Relaxed structures: P-62m CaAgAs(10-10) on Pm-3m BaSnO3(100)

3 cells of CaAgAs(10-10) on 5 of BaSnO3(100), with [0001] along [010]; the film is strained by −3.3% and −4.3% in the plane and +3.1% along its normal. The learned potential PET-MAD placed the film on the substrate, for up to three pairs of terminations. DFT then relaxed up to 6 Å on each side of the interface, with the rest of the substrate held and the rest of the film rigid, and the same atoms of each slab alone.

The strained slab of P-62m CaAgAs(10-10) alone (36 Ag, 36 As and 36 Ca atoms), relaxed in r2SCAN+rVV10:
108
Lattice="4.1233 0 0 0 20.6164 0 0 0 38.4" pbc="T T F"
Ag 2.063 6.566 7.286
Ag 2.063 13.438 7.286
Ag 2.063 20.31 7.286
As 2.063 4.069 7.576
As 2.062 10.942 7.576
As 2.063 17.813 7.576
Ca 0.002 2.169 7.916
Ca 0.001 9.042 7.917
Ca 0.001 15.914 7.917
Ca 0.002 5.497 9.223
Ca 0.001 12.369 9.223
Ca 0.001 19.241 9.223
As 2.063 0.777 9.697
As 2.063 7.649 9.696
As 2.063 14.521 9.697
Ag 2.063 3.339 10.193
Ag 2.063 10.211 10.193
Ag 2.063 17.084 10.194
Ca 0.002 1.343 11.808
Ag 2.063 5.927 11.847
Ca 0.002 8.215 11.807
Ag 2.064 12.799 11.847
Ca 0.002 15.087 11.808
Ag 2.064 19.671 11.847
As 0.002 4.218 11.856
As 0.002 11.089 11.856
As 0.002 17.962 11.857
Ag 2.064 3.368 13.439
Ag 2.064 10.24 13.439
Ag 2.064 17.113 13.439
As 2.064 0.77 13.941
As 2.064 7.642 13.941
As 2.064 14.514 13.941
Ca 0.002 5.617 14.457
Ca 0.002 12.489 14.457
Ca 0.002 19.362 14.457
Ca 0.002 2.183 15.579
Ca 0.002 9.055 15.579
Ca 0.002 15.927 15.579
As 2.064 4.207 16.097
As 2.064 11.079 16.097
As 2.064 17.951 16.097
Ag 2.063 6.803 16.598
Ag 2.063 13.675 16.598
Ag 2.063 20.547 16.598
As 0.001 0.769 18.225
Ag 2.062 2.454 18.222
Ca 0.002 4.753 18.226
As 0.001 7.641 18.225
Ag 2.062 9.326 18.222
Ca 0.002 11.625 18.226
As 0.001 14.513 18.225
Ag 2.062 16.198 18.222
Ca 0.002 18.497 18.226
Ag 2.064 6.804 19.853
Ag 2.064 13.676 19.853
Ag 2.064 20.549 19.853
As 2.064 4.206 20.355
As 2.064 11.078 20.355
As 2.064 17.951 20.355
Ca 0.002 2.181 20.871
Ca 0.002 9.053 20.871
Ca 0.002 15.926 20.871
Ca 0.002 5.619 21.993
Ca 0.002 12.491 21.993
Ca 0.002 19.363 21.993
As 2.064 0.771 22.511
As 2.064 7.643 22.511
As 2.064 14.515 22.511
Ag 2.063 3.366 23.011
Ag 2.063 10.239 23.011
Ag 2.063 17.111 23.011
Ca 0.002 1.317 24.64
As 0.001 4.205 24.639
Ag 2.062 5.89 24.636
Ca 0.002 8.189 24.64
As 0.001 11.077 24.639
Ag 2.062 12.762 24.636
Ca 0.002 15.061 24.64
As 0.001 17.949 24.639
Ag 2.062 19.634 24.636
Ag 2.064 3.368 26.266
Ag 2.064 10.24 26.266
Ag 2.064 17.113 26.266
As 2.063 0.765 26.745
As 2.063 7.637 26.745
As 2.063 14.509 26.745
Ca 0.001 5.629 27.263
Ca 0.001 12.501 27.263
Ca 0.001 19.373 27.263
Ca 0.002 2.142 28.363
Ca 0.002 9.014 28.363
Ca 0.002 15.886 28.363
As 2.062 4.232 28.93
As 2.062 11.104 28.93
As 2.062 17.977 28.93
Ag 2.06 6.79 29.444
Ag 2.06 13.662 29.444
Ag 2.06 20.534 29.444
Ag 2.066 2.363 30.785
Ag 2.066 9.235 30.785
Ag 2.066 16.107 30.785
Ca 4.121 4.803 30.95
Ca 4.121 11.675 30.95
Ca 4.121 18.547 30.95
As 0.004 0.801 31.09
As 0.004 7.673 31.09
As 0.004 14.546 31.09
